Relaxed structures from a DFT study of interstitial O near the interface of amorphous HfO2 on amorphous InGaZnO4

They can include metastable forms and reference structures, such as a clean host or a free molecule. Learned potentials proposed many of the starting structures, and made any amorphous part.

A periodic cell (Ga20Hf40In20O161Zn20, charge -1, net moment 1 μB), relaxed in r2SCAN:
261
Lattice="11 0 0 0 11 0 0 0 26.3517" pbc="T T T"
O 7.854 1.031 0.062
O 6.041 8.391 0.111
In 1.718 9.303 0.22
O 4.387 5.696 0.44
O 5.168 0.085 0.469
Ga 0.882 4.337 0.714
O 3.429 8.254 0.671
In 9.503 2.175 0.864
O 10.387 5.604 0.904
Zn 5.23 2.022 0.988
O 0.201 7.967 1.114
O 7.618 9.769 1.538
Zn 6.975 7.505 1.598
O 7.178 5.428 1.694
In 4.831 9.559 1.812
In 9.691 9.57 1.845
O 0.74 10.294 1.842
In 1.877 1.041 1.885
O 0.777 2.856 1.997
O 1.845 5.369 1.986
Zn 7.258 0.596 2.054
O 3.655 2.151 2.189
Ga 8.992 5.515 2.236
In 3.637 6.595 2.202
O 8.783 7.457 2.308
O 6.616 2.427 2.352
Ga 0.642 6.767 2.461
O 9.25 0.868 2.632
O 9.222 3.667 2.639
O 5.355 7.747 2.79
O 3.195 10.444 2.828
Zn 2.934 3.765 2.899
Zn 6.174 4.214 2.89
O 1.972 7.825 3.13
O 5.838 10.863 3.387
O 4.493 4.875 3.468
O 10.456 5.936 3.648
Ga 1.605 9.617 3.564
Zn 4.222 0.938 3.704
Zn 8.133 2.457 3.833
In 0.096 3.85 3.787
O 10.32 9.306 3.917
O 1.217 0.631 4.083
O 7.658 6.001 4.537
In 9.119 7.614 4.513
In 10.184 0.392 4.578
O 1.984 4.002 4.593
In 5.783 7.198 4.763
Ga 6.831 10.393 4.832
O 3.667 6.824 4.946
O 6.765 3.28 5.025
O 7.288 8.666 4.985
O 8.16 0.695 5.215
O 10.183 2.647 5.191
O 3.732 1.742 5.381
O 2.055 9.443 5.425
In 3.637 4.812 5.555
Ga 7.256 4.818 5.889
In 2.01 0.635 6.075
Zn 5.42 2.174 6.058
Ga 2.988 8.019 6.116
O 5.958 0.105 6.31
O 5.63 5.609 6.322
O 9.909 7.531 6.468
O 10.951 10.753 6.481
O 4.75 8.478 6.701
Zn 0.38 8.811 6.766
Ga 10.619 3.072 6.935
Ga 7.726 0.992 7.073
O 0.062 4.785 7.42
O 8.328 4.905 7.391
O 1.812 7.445 7.39
Ga 4.866 10.153 7.457
O 0.99 1.94 7.582
O 3.265 4.505 7.578
Ga 9.749 6.116 7.586
O 6.456 2.261 7.696
Zn 5.545 6.973 7.729
O 3.127 10.729 7.689
O 9.178 2.182 7.755
O 8.444 10.595 8.036
Zn 1.728 5.627 8.097
In 10.383 0.398 8.421
O 7.183 7.287 8.684
O 0.58 9.543 8.821
In 7.783 3.478 8.927
O 5.739 10.429 9.023
Zn 2.022 2.296 9.132
Ga 2.361 10.008 9.242
Ga 4.188 4.544 9.264
O 4.493 6.453 9.251
O 10.244 6.695 9.321
In 7.543 9.212 9.259
Zn 5.492 1.397 9.437
O 3.932 2.682 9.527
O 6.083 4.49 10.002
O 3.627 8.918 9.99
O 2.376 5.415 10.093
Ga 10.883 8.356 10.077
O 2.13 0.483 10.258
O 7.16 1.973 10.288
O 10.073 0.931 10.376
Ga 3.132 7.154 10.536
O 9.005 3.987 10.579
In 6.309 6.611 10.557
O 9.251 9.044 10.59
Ga 9.607 5.714 10.772
O 1.349 2.783 10.902
O 1.381 7.915 11.066
O 6.46 8.791 11.082
Ga 4.892 9.85 11.111
O 5.028 0.677 11.291
In 8.316 0.674 11.377
Zn 0.631 0.618 11.533
In 3.365 1.86 11.554
Ga 1.684 4.428 11.625
O 8.161 6.458 11.609
Zn 6.734 3.344 11.713
O 10.978 5.241 11.893
O 4.519 6.764 11.867
O 3.495 3.945 12.102
In 9.836 3.263 12.457
O 0.24 9.943 12.516
In 8.574 8.454 12.551
O 4.203 9.431 12.79
O 7.911 2.178 12.904
Ga 4.442 5.25 12.885
Ga 1.034 8.343 12.967
O 8.071 10.505 13.023
O 10.766 1.57 13.111
O 6.168 4.548 13.136
O 2.614 1.026 13.294
O 1.99 6.716 13.443
O 10.372 7.493 13.362
O 1.173 3.933 13.537
Zn 5.501 8.29 13.508
Zn 7.725 5.808 13.732
O 7.194 7.64 13.835
Zn 10.242 10.733 13.924
O 9.346 4.641 13.969
Hf 0.21 5.732 14.129
Zn 3.227 10.341 14.148
Hf 1.4 2.138 14.443
Hf 7.413 0.983 14.661
O 4.246 5.553 14.707
O 1.83 8.88 14.741
O 5.631 2.272 15.049
Hf 2.971 7.171 15.271
O 4.695 8.25 15.334
O 0.606 0.288 15.377
Hf 5.631 4.246 15.403
O 8.959 10.912 15.396
O 10.963 2.883 15.737
O 7.302 5.217 15.701
O 6.049 10.842 15.728
O 8.384 2.363 15.773
O 2.874 2.686 15.79
O 1.64 5.67 15.813
O 10.187 6.031 15.905
O 3.274 10.782 16.057
Hf 9.18 4.268 16.184
Hf 4.485 1.293 16.5
Hf 10.052 1.187 16.583
Hf 1.299 9.831 16.735
Hf 5.851 9.037 16.792
O 7.538 8.069 16.906
O 2.4 7.866 17.136
O 10.828 8.266 17.138
O 5.326 4.227 17.326
Hf 0.607 6.415 17.439
Hf 1.717 3.308 17.452
O 1.072 1.369 17.574
O 10.876 4.314 17.596
O 10.35 10.542 17.824
O 5.107 7.386 17.895
O 5.783 1.45 18.029
O 8.322 4.604 17.97
Hf 6.763 6.081 18.148
Hf 9.05 8.766 18.124
O 9.397 1.999 18.328
O 3.403 2.275 18.26
O 2.28 10.179 18.403
O 5.088 9.888 18.535
O 2.086 5.159 18.564
O 7.9 10.39 18.604
Hf 3.532 8.482 19.002
Hf 5.161 3.195 19.15
O 8.107 7.166 19.186
O 0.983 2.542 19.326
Hf 9.893 3.815 19.327
O 10.585 6.08 19.307
Hf 2.456 0.871 19.645
Hf 9.581 0.437 19.65
O 5.817 5.254 19.681
O 1.646 7.762 19.696
Hf 6.251 0.229 19.756
O 9.959 8.865 19.988
O 6.783 2.455 20.149
O 4.481 1.25 20.347
Hf 1.399 5.777 20.381
O 0.456 0.173 20.535
O 8.612 4.782 20.536
O 2.945 9.924 20.648
O 4.251 7.577 20.658
O 9.598 2.244 20.807
O 4.112 3.814 20.789
Hf 9.262 6.695 20.901
O 8.057 0.181 20.958
O 0.314 4.187 20.957
Hf 0.788 9.118 21.03
O 5.954 9.897 21.44
O 2.266 1.904 21.482
Hf 4.682 5.693 21.582
Hf 7.561 3.475 21.691
Hf 0.369 2.278 21.83
O 0.162 7.052 21.754
O 7.88 7.809 21.848
O 2.562 5.935 22
Hf 4.149 9.207 22.245
Hf 4.11 2.302 22.316
O 6.526 5.159 22.268
Hf 7.871 9.757 22.395
O 2.058 8.684 22.622
O 10.039 9.556 22.559
O 4.039 0.198 22.848
O 6.16 2.384 22.86
O 8.975 5.662 22.876
O 5.084 7.356 23.089
O 4.153 4.264 23.21
O 8.684 2.903 23.286
O 0.559 0.819 23.431
Hf 1.521 6.949 23.447
O 0.393 3.379 23.538
Hf 7.245 6.69 23.541
O 8.488 0.1 24.021
O 7.248 8.732 24.121
O 3.256 2.096 24.304
Hf 9.686 4.41 24.345
Hf 10.379 10.418 24.354
O 3.944 9.239 24.515
O 6.107 0.284 24.568
Hf 7.28 1.986 24.576
O 0.093 6.011 24.615
O 2.946 6.322 24.71
Hf 4.11 0.218 24.867
O 5.888 5.81 24.879
O 0.586 8.623 24.88
Hf 1.183 2.055 24.981
Hf 4.002 4.332 25.172
O 8.473 6.317 25.281
Hf 4.578 7.396 25.305
O 5.572 3.045 25.715
O 8.249 3.573 25.652
Hf 7.26 10.007 25.783
O 10.773 0.811 25.914
O 10.748 3.348 25.933
Hf 10.139 7.265 25.865
O 9.286 9.243 25.911
O 2.263 3.672 26.009
O 2.362 0.359 26.107
Zn 6.877 4.837 26.236

A periodic cell (Ga20Hf40In20O161Zn20, charge -1, net moment 1 μB), relaxed in r2SCAN:
261
Lattice="11 0 0 0 11 0 0 0 26.3517" pbc="T T T"
O 7.903 1.036 0.071
O 6.059 8.39 0.11
In 1.727 9.3 0.235
O 4.384 5.703 0.441
O 5.188 0.086 0.48
Ga 0.879 4.333 0.707
O 3.444 8.258 0.674
In 9.56 2.151 0.893
O 10.375 5.587 0.869
Zn 5.232 2.026 1.001
O 0.206 7.952 1.118
O 7.623 9.772 1.539
Zn 6.972 7.488 1.597
O 7.179 5.418 1.687
In 4.842 9.562 1.824
O 0.737 10.287 1.847
In 1.877 1.036 1.884
In 9.69 9.553 1.855
O 0.743 2.837 1.978
O 1.838 5.362 1.986
Zn 7.267 0.6 2.057
O 3.647 2.152 2.191
Ga 8.997 5.506 2.217
In 3.637 6.595 2.206
O 8.78 7.447 2.306
O 6.612 2.421 2.371
Ga 0.649 6.766 2.475
O 9.256 0.852 2.645
O 9.218 3.659 2.637
O 5.356 7.744 2.791
O 3.192 10.445 2.827
Zn 2.945 3.769 2.902
Zn 6.185 4.215 2.914
O 1.978 7.829 3.128
O 5.833 10.862 3.39
O 4.494 4.882 3.469
O 10.451 5.926 3.636
Ga 1.602 9.621 3.571
Zn 4.217 0.936 3.711
In 0.089 3.838 3.787
Zn 8.129 2.457 3.854
O 10.314 9.29 3.923
O 1.203 0.633 4.084
O 7.641 5.998 4.546
In 9.105 7.602 4.519
In 10.168 0.379 4.587
O 1.976 4.001 4.58
In 5.771 7.202 4.769
Ga 6.816 10.394 4.844
O 3.653 6.829 4.947
O 6.748 3.288 5.029
O 7.277 8.667 4.985
O 8.141 0.699 5.221
O 10.162 2.648 5.193
O 3.712 1.744 5.38
O 2.041 9.449 5.426
In 3.619 4.818 5.56
Ga 7.236 4.821 5.905
In 1.987 0.643 6.082
Zn 5.394 2.184 6.067
Ga 2.966 8.022 6.117
O 5.931 0.109 6.314
O 5.605 5.611 6.322
O 9.884 7.524 6.479
O 10.93 10.748 6.484
O 4.723 8.493 6.699
Zn 0.355 8.806 6.779
Ga 10.587 3.076 6.944
Ga 7.692 1.004 7.081
O 0.031 4.788 7.423
O 8.296 4.906 7.411
O 1.787 7.441 7.384
Ga 4.829 10.167 7.464
O 0.959 1.942 7.588
O 3.232 4.5 7.573
Ga 9.716 6.117 7.611
O 6.424 2.271 7.702
Zn 5.501 6.978 7.723
O 3.089 10.738 7.698
O 9.145 2.188 7.76
O 8.406 10.601 8.035
Zn 1.697 5.624 8.104
In 10.348 0.398 8.42
O 7.139 7.298 8.669
O 0.538 9.544 8.823
In 7.747 3.48 8.949
O 5.695 10.449 9.033
Zn 1.98 2.297 9.15
O 4.443 6.455 9.236
Ga 4.146 4.543 9.268
In 7.493 9.22 9.255
Ga 2.316 10.015 9.252
O 10.196 6.682 9.351
Zn 5.435 1.412 9.46
O 3.886 2.687 9.546
O 6.04 4.497 9.998
O 3.586 8.922 9.982
O 2.337 5.403 10.093
Ga 10.828 8.367 10.088
O 2.097 0.486 10.276
O 7.109 1.972 10.301
O 10.042 0.945 10.368
In 6.26 6.618 10.537
Ga 3.083 7.152 10.518
O 8.953 3.969 10.622
O 9.188 9.046 10.579
Ga 9.559 5.695 10.806
O 1.308 2.788 10.918
O 1.339 7.899 11.038
O 6.404 8.792 11.076
Ga 4.842 9.859 11.105
O 4.965 0.686 11.313
In 8.287 0.666 11.358
Zn 0.596 0.644 11.543
In 3.305 1.875 11.596
O 8.098 6.459 11.599
Zn 6.712 3.338 11.735
Ga 1.642 4.427 11.657
O 4.475 6.782 11.847
O 10.939 5.218 11.923
O 3.435 3.959 12.117
O 0.182 9.918 12.434
In 9.826 3.237 12.513
In 8.512 8.426 12.545
O 4.143 9.446 12.786
O 7.898 2.152 12.91
Ga 4.39 5.274 12.865
Ga 0.979 8.337 12.935
O 8.032 10.48 12.989
O 10.804 1.56 13.128
O 6.068 4.503 13.146
O 2.592 1.123 13.39
O 1.922 6.714 13.411
O 10.317 7.493 13.358
Zn 5.438 8.306 13.502
O 1.133 3.92 13.624
Zn 7.55 5.782 13.745
O 7.12 7.636 13.844
O 9.218 4.69 13.924
Zn 10.168 10.716 13.859
Hf 0.147 5.725 14.13
Zn 3.162 10.382 14.119
Hf 7.314 0.963 14.631
Hf 1.406 2.148 14.638
O 4.171 5.623 14.672
O 1.798 8.899 14.688
O 5.589 2.218 15.025
Hf 2.91 7.225 15.235
O 0.452 0.157 15.302
O 4.647 8.287 15.344
O 10.508 2.901 15.403
O 8.836 10.87 15.374
Hf 5.331 4.161 15.451
O 7.088 5.13 15.697
O 5.969 10.81 15.737
O 8.184 2.313 15.831
O 3.162 2.939 15.849
O 1.58 5.76 15.778
O 10.093 5.984 15.914
O 3.13 10.915 16.006
Hf 8.972 4.279 16.107
Hf 9.913 1.177 16.495
Hf 4.506 1.25 16.533
O 0.91 2.008 16.683
Hf 1.244 9.819 16.704
Hf 5.842 9.005 16.786
O 7.517 8.005 16.922
O 2.369 7.94 17.128
O 10.763 8.262 17.11
O 5.273 4.248 17.407
Hf 0.532 6.393 17.399
O 10.975 4.268 17.555
Hf 1.948 3.393 17.704
O 10.489 10.647 17.793
O 5.078 7.401 17.91
O 8.314 4.631 17.955
O 5.881 1.464 18.051
Hf 6.733 6.088 18.127
Hf 9.033 8.751 18.131
O 9.423 1.993 18.295
O 3.489 2.125 18.284
O 2.212 10.342 18.367
O 5.071 9.932 18.495
O 7.947 10.408 18.532
O 2.119 5.289 18.58
Hf 3.5 8.529 18.997
O 1.162 2.357 19.248
Hf 5.267 3.176 19.195
Hf 9.929 3.792 19.25
O 8.104 7.184 19.201
O 10.57 6.118 19.275
Hf 9.679 0.433 19.635
Hf 6.329 0.233 19.734
O 5.847 5.279 19.702
O 1.626 7.848 19.717
Hf 2.587 0.849 19.769
O 9.968 8.996 19.955
O 6.883 2.49 20.19
O 4.605 1.269 20.413
Hf 1.379 5.863 20.392
O 8.642 4.754 20.473
O 0.51 0.189 20.62
O 4.242 7.58 20.63
O 3.027 9.929 20.63
O 9.686 2.237 20.757
O 4.149 3.805 20.782
O 8.12 0.157 20.918
O 0.355 4.2 20.865
Hf 9.249 6.633 20.886
Hf 0.754 9.157 21.071
O 6.006 9.879 21.425
O 2.346 1.913 21.561
Hf 4.691 5.703 21.56
Hf 7.638 3.526 21.738
Hf 0.437 2.312 21.791
O 0.137 7.059 21.75
O 7.942 7.796 21.869
O 2.561 5.944 21.996
Hf 4.198 9.202 22.246
O 6.53 5.176 22.259
Hf 4.185 2.324 22.353
Hf 7.912 9.752 22.382
O 2.083 8.695 22.61
O 10.08 9.547 22.569
O 8.947 5.556 22.834
O 4.091 0.195 22.86
O 6.228 2.422 22.893
O 5.105 7.355 23.069
O 4.174 4.279 23.212
O 8.774 2.847 23.281
O 0.577 0.83 23.431
O 0.449 3.399 23.516
Hf 7.249 6.689 23.544
Hf 1.543 6.966 23.452
O 8.515 0.095 24.013
O 7.25 8.745 24.108
O 3.312 2.105 24.337
Hf 9.721 4.396 24.339
Hf 10.409 10.431 24.364
O 3.976 9.234 24.511
O 6.136 0.302 24.59
Hf 7.351 1.973 24.578
O 0.099 6.02 24.586
O 2.956 6.334 24.707
Hf 4.14 0.211 24.879
O 5.9 5.82 24.887
O 0.61 8.626 24.883
Hf 1.214 2.057 24.965
Hf 4.012 4.332 25.178
O 8.497 6.347 25.231
Hf 4.592 7.399 25.316
O 8.257 3.597 25.613
O 5.588 3.076 25.754
Hf 7.279 10.004 25.785
O 10.815 0.801 25.92
O 10.761 3.326 25.914
Hf 10.154 7.267 25.853
O 9.303 9.245 25.91
O 2.268 3.684 26.008
O 2.386 0.35 26.108
Zn 6.848 4.791 26.246

A periodic cell (Ga20Hf40In20O161Zn20), relaxed in r2SCAN:
261
Lattice="11 0 0 0 11 0 0 0 26.3517" pbc="T T T"
O 7.854 1.042 0.054
O 6.044 8.395 0.108
In 1.716 9.311 0.234
O 4.38 5.705 0.435
O 5.168 0.084 0.46
Ga 0.869 4.342 0.718
O 3.431 8.264 0.667
In 9.503 2.176 0.88
O 10.374 5.604 0.895
Zn 5.228 2.024 0.991
O 0.2 7.968 1.116
O 7.618 9.78 1.533
Zn 6.971 7.506 1.602
O 7.173 5.432 1.696
In 4.83 9.567 1.817
O 0.734 10.3 1.845
In 1.872 1.046 1.903
In 9.687 9.569 1.857
O 0.759 2.854 1.991
O 1.84 5.372 1.985
Zn 7.258 0.601 2.064
O 3.652 2.156 2.189
Ga 8.987 5.519 2.239
In 3.636 6.599 2.207
O 6.618 2.429 2.345
O 8.78 7.463 2.306
Ga 0.644 6.773 2.469
O 9.247 0.868 2.642
O 9.218 3.669 2.642
O 5.351 7.753 2.79
O 3.191 10.451 2.827
Zn 2.938 3.773 2.898
Zn 6.181 4.211 2.904
O 1.977 7.832 3.126
O 5.836 10.865 3.392
O 4.496 4.88 3.465
O 10.453 5.938 3.645
Ga 1.605 9.62 3.572
Zn 4.221 0.944 3.708
Zn 8.139 2.454 3.844
In 0.093 3.851 3.791
O 10.321 9.302 3.923
O 1.213 0.628 4.09
O 7.657 5.997 4.534
In 9.117 7.612 4.52
In 10.182 0.385 4.592
O 1.983 4.002 4.588
In 5.78 7.194 4.763
Ga 6.827 10.388 4.838
O 3.663 6.82 4.947
O 6.762 3.278 5.022
O 7.285 8.662 4.985
O 8.159 0.686 5.224
O 10.179 2.644 5.194
O 3.731 1.743 5.385
O 2.059 9.442 5.429
In 3.638 4.806 5.555
Ga 7.256 4.815 5.889
In 2.013 0.63 6.081
Zn 5.42 2.167 6.062
Ga 2.987 8.015 6.119
O 5.958 0.095 6.321
O 5.629 5.604 6.322
O 9.906 7.524 6.476
O 10.952 10.742 6.495
O 4.749 8.468 6.708
Zn 0.378 8.803 6.776
Ga 10.618 3.065 6.94
Ga 7.726 0.98 7.081
O 0.061 4.777 7.428
O 8.327 4.898 7.392
O 1.812 7.442 7.396
Ga 4.866 10.142 7.465
O 0.988 1.931 7.587
O 3.267 4.5 7.58
Ga 9.748 6.109 7.592
O 6.455 2.253 7.698
Zn 5.541 6.962 7.733
O 3.129 10.724 7.696
O 9.18 2.171 7.762
Zn 1.729 5.62 8.091
O 8.442 10.59 8.057
In 10.384 0.392 8.434
O 7.183 7.272 8.689
O 0.577 9.529 8.841
In 7.784 3.467 8.922
O 5.732 10.411 9.038
Zn 2.024 2.277 9.134
Ga 2.36 9.994 9.24
Ga 4.191 4.527 9.263
O 4.497 6.437 9.264
O 10.243 6.687 9.333
In 7.545 9.195 9.264
Zn 5.492 1.386 9.437
O 3.93 2.666 9.53
O 6.084 4.473 10.008
O 3.622 8.899 9.987
O 2.371 5.41 10.096
Ga 10.887 8.34 10.097
O 2.135 0.463 10.269
O 7.165 1.956 10.281
O 10.076 0.92 10.396
Ga 3.132 7.142 10.54
O 9.001 3.977 10.579
In 6.307 6.596 10.556
O 9.255 9.037 10.61
Ga 9.605 5.703 10.777
O 1.341 2.759 10.905
O 1.38 7.898 11.106
O 6.459 8.775 11.091
Ga 4.89 9.842 11.1
O 5.04 0.668 11.303
In 8.304 0.645 11.368
Zn 0.637 0.591 11.543
In 3.366 1.835 11.557
Ga 1.687 4.404 11.608
O 8.156 6.442 11.618
Zn 6.733 3.326 11.7
O 10.979 5.217 11.893
O 4.514 6.749 11.885
O 3.5 3.924 12.09
In 9.83 3.232 12.437
In 8.56 8.445 12.559
O 0.253 9.942 12.573
O 4.183 9.415 12.774
O 7.913 2.164 12.897
Ga 4.446 5.22 12.882
Ga 1.03 8.328 12.998
O 8.072 10.499 13.035
O 10.77 1.554 13.128
O 6.175 4.528 13.135
O 2.598 1.004 13.296
O 10.367 7.461 13.349
O 1.196 3.925 13.53
O 1.978 6.686 13.517
Zn 5.471 8.248 13.471
Zn 7.726 5.805 13.699
O 7.174 7.632 13.839
Zn 10.241 10.743 13.945
O 9.343 4.628 13.954
Hf 0.208 5.693 14.1
Zn 3.237 10.32 14.15
Hf 1.396 2.13 14.436
Hf 7.407 0.978 14.645
O 4.258 5.52 14.71
O 1.82 8.853 14.769
O 5.641 2.257 15.037
Hf 2.978 7.108 15.309
O 4.663 8.222 15.314
Hf 5.671 4.234 15.381
O 8.972 10.923 15.399
O 0.651 0.354 15.502
O 10.928 2.901 15.696
O 7.325 5.231 15.688
O 6.062 10.832 15.719
O 8.36 2.375 15.775
O 2.9 2.688 15.752
O 1.727 5.509 15.948
O 10.252 6.025 15.886
O 3.309 10.767 16.05
Hf 9.194 4.28 16.16
Hf 4.489 1.294 16.49
Hf 10.016 1.224 16.578
Hf 1.273 9.767 16.72
Hf 5.812 9.04 16.766
O 7.503 8.078 16.913
O 2.358 7.842 17.144
O 10.785 8.265 17.133
Hf 1.856 3.554 17.34
O 5.335 4.247 17.307
Hf 0.592 6.433 17.472
O 10.915 4.316 17.604
O 1.005 1.66 17.76
O 10.394 10.583 17.816
O 5.071 7.385 17.88
O 5.783 1.455 18.027
O 8.343 4.63 17.951
Hf 6.758 6.097 18.123
Hf 9.023 8.784 18.122
O 3.409 2.33 18.233
O 9.371 2.002 18.333
O 2.251 10.226 18.36
O 5.083 9.892 18.527
O 2.14 5.221 18.597
O 7.911 10.419 18.587
O 0.987 2.409 19.045
Hf 3.526 8.483 19.004
Hf 5.178 3.214 19.137
O 8.109 7.178 19.177
Hf 9.877 3.81 19.305
O 10.585 6.091 19.308
Hf 6.271 0.237 19.746
Hf 9.598 0.427 19.655
Hf 2.549 0.842 19.675
O 5.833 5.268 19.664
O 1.63 7.787 19.695
O 9.946 8.918 19.976
O 6.796 2.466 20.144
O 4.495 1.258 20.347
Hf 1.388 5.787 20.408
O 0.485 0.187 20.536
O 8.63 4.777 20.536
O 4.241 7.582 20.649
O 2.978 9.939 20.617
O 9.64 2.23 20.795
O 4.138 3.824 20.786
O 0.406 4.081 20.813
Hf 9.243 6.695 20.904
O 8.063 0.185 20.951
Hf 0.767 9.136 21.032
O 2.251 1.959 21.413
O 5.956 9.91 21.435
Hf 4.675 5.706 21.584
Hf 7.542 3.496 21.7
O 0.147 7.037 21.751
O 7.88 7.821 21.847
Hf 0.357 2.249 21.88
O 2.552 5.947 22.011
Hf 4.103 2.327 22.324
O 6.519 5.177 22.261
Hf 4.158 9.216 22.25
Hf 7.872 9.768 22.397
O 2.056 8.698 22.598
O 10.052 9.564 22.553
O 4.021 0.215 22.837
O 6.145 2.401 22.855
O 8.962 5.662 22.866
O 5.081 7.369 23.08
O 4.144 4.28 23.209
O 8.68 2.907 23.276
O 0.583 0.812 23.444
O 0.385 3.391 23.535
Hf 7.24 6.704 23.547
Hf 1.515 6.975 23.465
O 8.493 0.104 24.014
O 7.244 8.743 24.116
O 3.244 2.11 24.293
Hf 9.67 4.422 24.354
Hf 10.377 10.417 24.369
O 3.947 9.252 24.502
O 6.103 0.294 24.558
Hf 7.275 1.996 24.579
O 0.083 6.019 24.608
O 2.938 6.34 24.71
Hf 4.105 0.23 24.864
O 5.882 5.822 24.875
O 0.594 8.625 24.881
Hf 1.181 2.059 25.002
Hf 3.993 4.344 25.177
O 8.471 6.322 25.271
Hf 4.576 7.409 25.312
O 8.23 3.588 25.641
O 5.557 3.048 25.711
Hf 7.255 10.018 25.786
O 10.767 0.809 25.914
O 10.734 3.348 25.931
Hf 10.135 7.268 25.871
O 9.284 9.245 25.904
O 2.252 3.682 26.008
O 2.36 0.376 26.106
Zn 6.857 4.844 26.243
